Relaxed structures from a DFT study of the asymmetric 67° grain boundary (1 -2 0)/(-1 -4 2) in MnP-type RhSi

They can include metastable forms and reference structures, such as a clean host or a free molecule. Learned potentials proposed many of the starting structures, and made any amorphous part.

A form of the boundary (160 Rh and 160 Si atoms), relaxed in r2SCAN:
320
Lattice="12.7749 0 -0.0053 6.3697 11.4965 0.0097 1.7246 -3.2473 30.164" pbc="T T T"
Rh 7.675 2.856 0.026
Rh 5.071 8.621 0.054
Si 9.2 9.615 0.264
Si 15.589 9.588 0.31
Si 5.994 4.543 0.463
Si 12.427 4.562 0.467
Rh 8.273 5.535 0.743
Rh 14.671 5.546 0.716
Rh 10.857 11.305 0.71
Rh 17.248 11.289 0.762
Si 6.74 0.756 1.019
Si 13.146 0.774 1.003
Si 9.934 7.23 1.201
Si 16.331 7.224 1.267
Rh 5.075 2.466 1.459
Rh 11.486 2.469 1.479
Rh 7.661 8.207 1.479
Rh 14.064 8.199 1.549
Si 2.81 3.44 1.732
Si 9.238 3.442 1.746
Si 5.983 9.887 2.018
Si 12.367 9.891 1.965
Rh 10.892 5.138 2.23
Rh 8.285 10.863 2.225
Rh 4.464 5.123 2.256
Rh 14.67 10.851 2.296
Si 6.71 6.122 2.476
Si 13.169 6.114 2.515
Si 9.969 1.017 2.738
Si 3.541 1.071 2.681
Rh 7.664 2.039 2.93
Rh 14.094 2.035 2.959
Rh 11.469 7.796 2.959
Rh 5.073 7.785 3.075
Si 9.218 8.772 3.228
Si 15.62 8.787 3.31
Si 5.983 3.711 3.439
Si 12.473 3.767 3.414
Rh 8.282 4.724 3.651
Rh 14.67 4.696 3.732
Rh 10.854 10.453 3.765
Rh 17.338 10.461 3.841
Si 0.449 -0.094 3.993
Si 6.688 -0.049 3.964
Si 9.966 6.402 4.228
Si 16.326 6.37 4.249
Rh 11.598 1.687 4.35
Rh 5.036 1.637 4.437
Rh 7.673 7.373 4.436
Rh 14.066 7.344 4.537
Si 9.186 2.646 4.624
Si 2.763 2.554 4.793
Si 12.287 8.957 4.966
Si 6.061 9.039 5.111
Rh 10.887 4.314 5.154
Rh 14.569 10.011 5.186
Rh 4.412 4.259 5.264
Rh 8.35 9.991 5.256
Si 6.711 5.358 5.371
Si 13.198 5.259 5.597
Si 3.639 0.205 5.846
Rh 7.568 1.214 5.791
Rh 5.088 6.967 5.966
Rh 14.061 1.084 6.118
Rh 11.454 6.879 6.097
Si 9.202 7.849 6.208
Si 11.744 0.269 6.279
Si 12.426 2.897 6.328
Si 15.606 8.029 6.303
Si 5.957 2.752 6.386
Rh 8.289 4.038 6.442
Rh 10.192 1.973 6.677
Si 9.289 -0.169 6.816
Si 12.904 10.608 6.839
Rh 10.816 9.547 6.854
Rh 14.54 3.749 7.027
Rh 17.412 9.654 6.952
Si 16.213 5.472 7.115
Si 7.159 10.273 7.272
Si 10.282 5.119 7.361
Rh 14.01 6.57 7.474
Rh 5.013 0.657 7.835
Si 2.687 1.794 7.923
Si 6.595 4.804 7.875
Rh 14.581 9.475 8.007
Rh 4.542 3.437 8.117
Si 12.34 8.143 8.089
Rh 7.255 2.429 8.497
Si 8.792 7.462 8.489
Rh 16.541 7.472 8.506
Si 11.4 2.128 8.649
Rh 6.472 6.913 8.882
Rh 12.204 -0.13 8.976
Rh 9.48 0.704 9.009
Si 7.147 0.064 9.054
Si 3.562 -0.689 9.171
Si 13.715 4.793 9.161
Rh 8.632 5.1 9.157
Si 4.57 5.468 9.307
Si 18.182 9.009 9.362
Rh 7.845 9.501 9.436
Rh 11.318 4.336 9.525
Rh 13.48 2.434 9.701
Rh 10.559 8.646 9.74
Si 9.286 2.891 9.825
Si 14.655 8.152 9.935
Si 5.648 2.132 10.108
Rh 3.337 1.584 10.171
Rh 12.683 6.793 10.174
Si 1.358 0.178 10.448
Si 10.326 6.324 10.387
Rh 15.342 5.972 10.637
Si 10.546 -0.569 10.719
Rh 5.424 -0.266 10.741
Si 6.696 5.543 10.773
Rh 8.165 -1.097 10.874
Si 15.027 3.588 11.175
Rh 4.642 4.114 11.179
Si 12.526 8.969 11.244
Rh 7.379 3.312 11.314
Rh 16.662 8.598 11.316
Si 11.551 2.903 11.438
Si 8.891 8.313 11.483
Rh 6.556 7.76 11.67
Rh 9.506 1.497 11.821
Rh 12.209 0.675 11.93
Si 7.143 0.924 11.977
Rh 8.691 5.919 12.095
Si 17.322 6.387 12.093
Si 3.468 0.223 12.18
Si 13.698 5.624 12.279
Rh 11.368 5.105 12.404
Rh 1.495 -1.167 12.473
Si 18.302 9.786 12.64
Rh 10.553 9.481 12.748
Si 9.382 3.694 12.783
Si 14.668 9.057 12.875
Rh 13.446 3.256 12.977
Si 5.708 2.93 13.051
Rh 3.354 2.401 13.181
Rh 12.657 7.666 13.273
Si 10.306 7.136 13.426
Si 14.127 0.993 13.548
Rh 15.366 6.856 13.544
Si 6.718 6.416 13.636
Si 10.573 0.31 13.719
Rh 5.472 0.571 13.688
Rh 8.197 -0.255 13.857
Rh 4.691 5.01 14.055
Rh 7.399 4.164 14.207
Si 15.108 4.473 14.213
Si 12.539 9.839 14.295
Si 11.498 3.759 14.413
Rh 16.673 9.439 14.354
Si 8.938 9.154 14.486
Rh 6.591 8.609 14.605
Rh 9.499 2.337 14.766
Si 7.164 1.772 14.93
Rh 12.183 1.523 15.038
Si 17.365 7.225 15.02
Si 3.492 1.057 15.149
Rh 8.674 6.758 15.13
Si 13.693 6.51 15.238
Rh 11.358 5.945 15.402
Rh 14.266 -0.327 15.563
Si 11.919 -0.872 15.682
Rh 4.184 -1.158 15.814
Si 9.359 4.523 15.755
Si 8.317 -1.557 15.874
Si 5.749 3.809 15.955
Rh 13.458 4.118 15.961
Rh 16.166 3.271 16.113
Rh 12.66 8.537 16.312
Si 10.283 7.972 16.449
Si 14.139 1.866 16.532
Rh 15.385 7.71 16.48
Rh 5.491 1.426 16.624
Si 6.73 7.289 16.62
Si 10.55 1.146 16.742
Rh 8.199 0.615 16.895
Rh 17.503 5.881 16.987
Si 15.149 5.352 17.117
Rh 7.411 5.026 17.191
Si 6.188 -0.775 17.293
Rh 10.303 -1.199 17.421
Si 11.474 4.587 17.385
Si 2.555 -1.505 17.528
Rh 19.361 9.448 17.695
Rh 9.488 3.177 17.764
Si 7.159 2.658 17.889
Si 17.389 8.059 17.988
Si 3.535 1.895 18.075
Rh 12.166 2.363 18.073
Si 13.714 7.357 18.192
Rh 8.648 7.606 18.238
Rh 11.351 6.784 18.347
Rh 14.301 0.522 18.498
Si 11.966 -0.031 18.685
Si 9.306 5.378 18.73
Si 8.331 -0.687 18.924
Rh 4.195 -0.317 18.852
Rh 13.478 4.97 18.854
Rh 16.215 4.168 18.989
Si 5.829 4.694 18.993
Rh 12.692 9.378 19.294
Si 14.161 2.739 19.395
Rh 15.433 8.548 19.427
Si 10.311 8.85 19.449
Rh 5.514 2.31 19.531
Si 19.499 8.104 19.72
Si 10.531 1.957 19.781
Rh 8.174 1.489 19.994
Rh 17.519 6.697 19.997
Si 15.209 6.149 20.06
Si 6.202 0.129 20.233
Si 11.571 5.391 20.343
Rh 10.297 -0.364 20.428
Rh 7.377 5.847 20.467
Rh 9.539 3.945 20.643
Rh 13.011 -1.22 20.732
Si 2.675 -0.728 20.806
Si 16.287 2.813 20.861
Rh 12.225 3.181 21.011
Si 7.141 3.488 21.008
Si 17.295 8.971 20.997
Si 13.71 8.217 21.114
Rh 11.376 7.578 21.159
Rh 8.653 8.411 21.192
Rh 14.384 1.369 21.286
Si 9.457 6.154 21.519
Rh 4.315 0.81 21.662
Si 12.065 0.819 21.679
Rh 13.602 5.852 21.671
Si 8.517 0.139 22.079
Rh 16.315 4.845 22.051
Rh 6.275 -1.193 22.161
Si 18.17 6.488 22.246
Si 14.262 3.477 22.293
Rh 15.843 7.625 22.333
Rh 6.847 1.711 22.694
Si 10.574 3.162 22.807
Si 13.698 -1.992 22.896
Si 4.644 2.81 23.053
Rh 6.317 4.532 23.141
Rh 3.445 -1.373 23.217
Si 7.953 -2.327 23.329
Rh 10.04 -1.266 23.315
Si 11.567 8.45 23.352
Rh 10.665 6.308 23.491
Rh 12.568 4.244 23.726
Si 8.431 5.384 23.84
Si 14.9 5.53 23.782
Si 5.25 0.253 23.865
Si 9.113 8.012 23.89
Si 11.655 0.432 23.96
Rh 6.796 7.198 24.05
Rh 9.403 1.403 24.071
Rh 15.769 1.314 24.202
Si 17.218 8.076 24.322
Rh 13.289 7.068 24.377
Si 7.658 3.022 24.571
Si 14.146 2.924 24.797
Rh 12.507 -1.71 24.912
Rh 16.445 4.023 24.904
Rh 6.288 -1.729 24.982
Rh 9.97 3.968 25.015
Si 14.796 -0.758 25.058
Si 8.57 -0.676 25.203
Si 18.094 5.728 25.375
Si 11.67 5.636 25.544
Rh 6.79 0.938 25.631
Rh 13.184 0.908 25.732
Rh 15.821 6.645 25.731
Rh 9.259 6.595 25.819
Si 4.53 1.911 25.919
Si 10.891 1.88 25.94
Si 14.168 8.331 26.204
Si 20.408 8.376 26.175
Rh 3.518 -2.18 26.327
Rh 10.003 -2.171 26.403
Rh 6.187 3.586 26.436
Rh 12.575 3.558 26.517
Si 14.874 4.571 26.729
Si 8.384 4.514 26.754
Si 5.236 -0.505 26.859
Si 11.639 -0.491 26.94
Rh 15.784 0.497 27.093
Rh 9.387 0.486 27.209
Rh 6.763 6.246 27.209
Rh 13.193 6.243 27.238
Si 10.888 7.264 27.43
Si 17.315 7.211 27.488
Si 7.688 2.167 27.653
Si 14.147 2.16 27.693
Rh 6.187 -2.57 27.872
Rh 12.571 -2.581 27.943
Rh 9.965 3.144 27.938
Rh 16.393 3.158 27.912
Si 14.874 -1.606 28.15
Si 8.49 -1.609 28.203
Si 11.619 4.839 28.422
Si 18.046 4.842 28.436
Rh 6.793 0.083 28.619
Rh 13.196 0.074 28.689
Rh 9.371 5.813 28.689
Rh 15.781 5.815 28.709
Si 4.526 1.057 28.901
Si 10.923 1.052 28.967
Si 14.117 7.526 29.149
Si 7.711 7.507 29.165
Rh 3.609 -3.008 29.406
Rh 12.583 2.746 29.426
Rh 10 -3.024 29.458
Rh 6.186 2.736 29.452
Si 8.43 3.719 29.701
Si 14.862 3.739 29.705
Si 5.268 -1.306 29.858
Si 11.657 -1.333 29.904
Rh 15.786 -0.34 30.115
Rh 13.181 5.425 30.142

A form of the boundary (180 Rh and 180 Si atoms), relaxed in r2SCAN:
360
Lattice="12.7749 0 -0.0006 6.3697 11.4965 0.0036 0.2759 4.5263 33.9358" pbc="T T T"
Rh 11.478 2.878 0.008
Rh 14.059 8.615 0.007
Si 2.817 3.857 0.263
Si 9.211 3.852 0.291
Si 5.996 10.307 0.481
Si 12.396 10.308 0.454
Rh 10.872 5.544 0.746
Rh 4.479 5.551 0.735
Rh 8.263 11.28 0.753
Rh 14.661 11.276 0.763
Si 6.739 6.522 1.017
Si 13.144 6.52 1.033
Si 3.547 1.483 1.195
Si 9.953 1.468 1.224
Rh 7.678 2.445 1.52
Rh 1.286 2.455 1.481
Rh 5.079 8.211 1.512
Rh 11.472 8.212 1.467
Si 9.198 9.181 1.751
Si 15.581 9.172 1.784
Si 6.002 4.142 1.953
Si 12.406 4.147 1.968
Rh 8.278 5.118 2.244
Rh 10.861 10.882 2.197
Rh 14.67 5.118 2.255
Rh 17.241 10.876 2.257
Si 6.748 0.344 2.508
Si 0.353 0.356 2.5
Si 9.944 6.808 2.69
Si 16.337 6.807 2.734
Rh 11.473 2.046 3.005
Rh 5.079 2.052 2.958
Rh 7.665 7.778 3.009
Rh 14.059 7.775 3.037
Si 2.817 3.02 3.243
Si 9.227 3.016 3.254
Si 12.377 9.473 3.435
Si 5.979 9.469 3.49
Rh 4.469 4.708 3.744
Rh 8.279 10.445 3.71
Rh 10.883 4.707 3.76
Rh 14.674 10.436 3.772
Si 6.713 5.692 3.97
Si 13.16 5.689 4.029
Si 3.527 0.641 4.148
Si 9.957 0.617 4.266
Rh 1.307 1.614 4.462
Rh 7.675 1.62 4.455
Rh 5.073 7.372 4.534
Rh 11.473 7.378 4.476
Si 9.231 8.373 4.705
Si 15.627 8.363 4.774
Si 5.999 3.292 4.939
Si 12.449 3.327 4.922
Rh 8.299 4.295 5.195
Rh 10.872 10.051 5.209
Rh 14.673 4.263 5.267
Rh 17.322 10.053 5.293
Si 13.076 11.009 5.448
Si 6.783 11.005 5.468
Si 3.571 5.937 5.718
Si 9.967 5.971 5.695
Rh 5.047 1.221 5.864
Rh 11.59 1.273 5.913
Rh 7.663 6.958 5.919
Rh 14.067 6.924 6.023
Si 9.12 2.257 6.233
Si 2.808 2.114 6.277
Si 12.299 8.575 6.455
Si 6.051 8.658 6.555
Rh 10.852 3.93 6.715
Rh 8.366 9.644 6.715
Rh 14.614 9.565 6.666
Rh 4.524 3.808 6.824
Si 6.683 4.903 6.853
Si 13.171 4.915 7.073
Rh 13.944 12.25 7.276
Rh 5.084 6.594 7.407
Si 10.074 11.317 7.398
Rh 11.413 6.484 7.63
Si 9.251 7.663 7.578
Rh 7.717 12.195 7.654
Si 12.462 2.493 7.811
Si 15.646 7.593 7.774
Si 18.154 11.437 7.915
Si 5.79 2.041 7.952
Rh 8.692 5.503 8.146
Rh 1.875 3.423 8.226
Rh 10.171 1.614 8.286
Si 12.978 10.118 8.34
Si 15.663 10.923 8.296
Rh 10.838 9.13 8.43
Rh 4.673 9.269 8.421
Si 3.536 5.056 8.617
Si 7.201 9.842 8.743
Si 10.708 4.579 9.018
Rh 14.063 6.134 8.953
Si 6.834 4.176 9.286
Rh 11.545 11.645 9.424
Rh 14.661 8.991 9.509
Si 12.442 7.727 9.624
Si 2.283 1.65 9.683
Rh 4.525 2.922 9.669
Rh 7.421 1.958 9.908
Rh 3.872 7.008 9.981
Si 8.939 6.881 10.131
Si 11.56 1.597 10.203
Rh 6.626 6.342 10.276
Rh 5.895 10.844 10.508
Rh 15.954 11.658 10.532
Si 13.818 4.183 10.566
Si 9.984 10.305 10.646
Si 13.636 11.02 10.565
Rh 8.73 4.508 10.739
Si 4.713 4.985 10.764
Si 5.528 8.453 10.863
Rh 7.931 8.968 10.856
Rh 11.472 3.804 11.074
Rh 10.635 8.124 11.244
Si 9.399 2.33 11.354
Si 14.745 7.63 11.423
Si 5.747 1.625 11.522
Rh 0.738 1.836 11.556
Rh 9.797 12.522 11.647
Rh 12.789 6.271 11.662
Si 10.441 5.779 11.952
Si 7.818 11.076 12.027
Rh 2.657 5.408 12.059
Si 6.806 5.016 12.236
Rh 11.89 10.705 12.22
Si 17.018 10.38 12.258
Rh 14.632 9.871 12.403
Rh 4.751 3.595 12.626
Si 2.396 3.093 12.711
Si 12.617 8.434 12.748
Rh 7.458 2.775 12.795
Rh 3.975 8.043 12.805
Si 11.567 2.328 13.035
Si 8.983 7.789 13.015
Rh 6.656 7.225 13.127
Rh 15.938 12.447 13.356
Si 13.58 11.896 13.472
Rh 8.772 5.384 13.642
Si 4.637 5.84 13.57
Rh 5.852 11.589 13.557
Si 13.795 5.111 13.742
Si 9.93 11.184 13.676
Rh 11.458 4.571 13.92
Rh 7.953 9.785 14.038
Si 5.598 9.216 14.169
Si 9.435 3.157 14.317
Rh 10.651 8.953 14.259
Si 14.756 8.519 14.388
Si 5.815 2.408 14.537
Rh 0.767 2.718 14.46
Rh 9.831 13.372 14.664
Rh 12.757 7.136 14.772
Si 10.408 6.607 14.94
Rh 2.684 6.311 15.017
Si 6.792 5.88 15.125
Si 7.832 11.964 15.067
Rh 11.933 11.536 15.176
Si 16.991 11.235 15.271
Rh 14.636 10.703 15.395
Rh 4.779 4.475 15.545
Si 2.437 3.946 15.696
Rh 7.474 3.64 15.758
Si 12.624 9.293 15.809
Si 11.579 3.198 15.92
Rh 3.961 8.871 15.892
Si 9.023 8.613 16
Rh 6.668 8.053 16.099
Rh 15.94 13.296 16.294
Si 13.589 12.745 16.449
Si 4.66 6.663 16.546
Rh 5.858 12.463 16.544
Rh 8.761 6.224 16.638
Si 13.81 5.974 16.741
Si 9.967 12.034 16.654
Rh 11.464 5.401 16.856
Rh 7.955 10.634 17.078
Si 5.609 10.06 17.193
Si 9.452 4 17.28
Rh 10.658 9.81 17.297
Rh 13.561 3.571 17.39
Si 14.759 9.371 17.388
Si 5.83 3.289 17.485
Rh 3.479 2.738 17.64
Rh 12.751 7.982 17.835
Si 10.396 7.422 17.934
Rh 15.458 7.164 18.042
Si 7.84 12.836 18.014
Si 6.794 6.741 18.125
Si 16.982 12.088 18.239
Rh 11.944 12.394 18.176
Rh 14.64 11.559 18.389
Rh 4.783 5.331 18.539
Si 2.428 4.799 18.663
Rh 7.486 4.498 18.758
Si 12.627 10.154 18.809
Si 11.587 4.07 18.867
Rh 16.735 9.723 18.917
Si 9.011 9.428 18.994
Rh 6.662 8.898 19.162
Rh 9.588 2.662 19.271
Si 13.604 13.626 19.397
Si 4.663 7.515 19.546
Rh 18.652 13.316 19.474
Si 9.984 12.877 19.617
Rh 8.768 7.082 19.675
Si 13.821 6.818 19.765
Rh 11.466 6.249 19.896
Rh 7.961 11.464 20.015
Si 5.624 10.924 20.192
Si 9.489 4.85 20.259
Rh 10.647 10.65 20.292
Rh 13.567 4.446 20.377
Si 14.782 10.194 20.365
Si 5.839 4.138 20.462
Rh 3.481 3.587 20.578
Rh 12.763 8.809 20.807
Si 10.436 8.245 20.919
Si 7.851 13.706 20.9
Rh 15.444 7.991 21.129
Rh 11.961 13.26 21.14
Si 6.801 7.601 21.186
Si 17.023 12.941 21.224
Rh 14.668 12.439 21.308
Rh 4.787 6.163 21.532
Rh 7.529 5.329 21.715
Si 2.401 5.654 21.677
Si 12.613 11.018 21.699
Si 11.6 4.959 21.907
Rh 16.762 10.626 21.875
Si 8.977 10.256 21.982
Rh 9.622 3.512 22.288
Rh 6.63 9.763 22.272
Rh 18.681 14.199 22.378
Si 13.672 14.409 22.412
Si 4.674 8.405 22.511
Si 10.02 13.704 22.58
Rh 8.784 7.91 22.69
Rh 7.947 12.231 22.861
Rh 11.488 7.066 23.079
Si 13.891 7.582 23.071
Si 14.706 11.049 23.171
Rh 10.688 11.526 23.195
Si 9.435 5.729 23.288
Rh 3.465 4.376 23.402
Si 5.783 5.014 23.37
Rh 13.524 5.19 23.426
Si 5.601 11.852 23.368
Rh 12.793 9.692 23.658
Si 7.859 14.438 23.731
Si 10.48 9.153 23.803
Rh 15.547 9.026 23.953
Rh 11.998 14.076 24.027
Si 6.977 8.307 24.31
Rh 14.894 13.112 24.265
Si 17.136 14.384 24.251
Rh 4.758 7.044 24.425
Rh 7.874 4.389 24.51
Si 12.585 11.858 24.648
Si 8.711 11.455 24.916
Rh 5.356 9.9 24.981
Si 12.218 6.192 25.191
Si 15.883 10.979 25.317
Rh 14.746 6.765 25.513
Rh 8.581 6.904 25.504
Si 3.756 5.112 25.638
Si 6.441 5.916 25.594
Rh 9.248 14.42 25.649
Rh 17.544 12.612 25.708
Rh 10.727 10.531 25.788
Si 1.265 4.597 26.02
Si 13.629 13.994 25.982
Si 6.957 13.542 26.123
Si 3.773 8.441 26.16
Rh 11.702 3.839 26.281
Rh 8.006 9.551 26.304
Si 10.168 8.371 26.356
Si 9.345 4.717 26.536
Rh 14.335 9.44 26.527
Rh 5.475 3.784 26.658
Si 6.248 11.119 26.861
Si 12.736 11.131 27.082
Rh 14.895 12.226 27.11
Rh 11.052 6.391 27.219
Rh 8.567 12.104 27.219
Rh 4.805 6.469 27.268
Si 13.368 7.376 27.379
Si 7.12 7.459 27.479
Si 10.299 13.777 27.701
Si 16.611 13.92 27.657
Rh 5.352 9.11 27.911
Rh 11.756 9.076 28.015
Rh 7.829 14.762 28.021
Rh 14.372 14.814 28.07
Si 9.452 10.063 28.24
Si 15.848 10.097 28.216
Si 6.343 5.026 28.486
Si 12.636 5.03 28.467
Rh 2.097 5.981 28.641
Rh 8.547 5.983 28.725
Rh 11.12 11.739 28.739
Rh 4.746 11.772 28.668
Si 6.97 12.707 29.012
Si 13.42 12.742 28.995
Si 3.791 7.671 29.161
Si 10.188 7.661 29.229
Rh 14.346 8.662 29.401
Rh 7.946 8.656 29.459
Rh 11.744 14.414 29.479
Rh 18.112 14.42 29.472
Si 9.462 15.418 29.668
Si 15.892 15.394 29.786
Si 6.259 10.345 29.905
Si 12.706 10.342 29.964
Rh 4.744 5.599 30.162
Rh 11.14 5.59 30.224
Rh 8.535 11.327 30.174
Rh 14.95 11.327 30.19
Si 13.44 6.565 30.444
Si 7.042 6.561 30.499
Si 10.192 13.018 30.68
Si 16.602 13.014 30.691
Rh 5.36 8.259 30.897
Rh 11.754 8.257 30.925
Rh 7.946 13.988 30.929
Rh 14.34 13.982 30.976
Si 3.082 9.227 31.2
Si 9.474 9.226 31.244
Si 6.301 4.193 31.423
Si 19.066 15.678 31.434
Rh 2.178 5.159 31.677
Rh 8.558 5.153 31.737
Rh 4.749 10.916 31.68
Rh 11.141 10.916 31.691
Si 7.013 11.887 31.966
Si 13.417 11.892 31.981
Si 3.838 6.862 32.15
Si 10.221 6.854 32.183
Rh 14.34 7.823 32.422
Rh 11.741 13.589 32.414
Rh 7.947 7.822 32.468
Rh 18.133 13.579 32.454
Si 9.466 14.566 32.71
Si 15.872 14.552 32.739
Si 6.274 9.514 32.902
Si 12.68 9.512 32.918
Rh 4.758 4.758 33.171
Rh 11.156 4.755 33.182
Rh 8.547 10.491 33.188
Rh 14.94 10.484 33.199
Si 7.022 5.726 33.48
Si 13.423 5.727 33.453
Si 10.208 12.182 33.644
Si 16.602 12.177 33.671
Rh 5.36 7.42 33.928
Rh 7.941 13.157 33.926
